Relaxed crystal structures

Li2ZnF4 (Imma), relaxed in HSEsol:
{"group": "Imma", "cell": {"a": 5.784, "b": 5.983, "c": 8.212}, "sites": [["Li", "4c", 0.25, 0.25, 0.25], ["Li", "4e", 0, 0.25, 0.6348], ["Zn", "4a", 0, 0, 0], ["F", "8h", 0, 0.0163, 0.2394], ["F", "8i", 0.2374, 0.25, 0.0035]]}
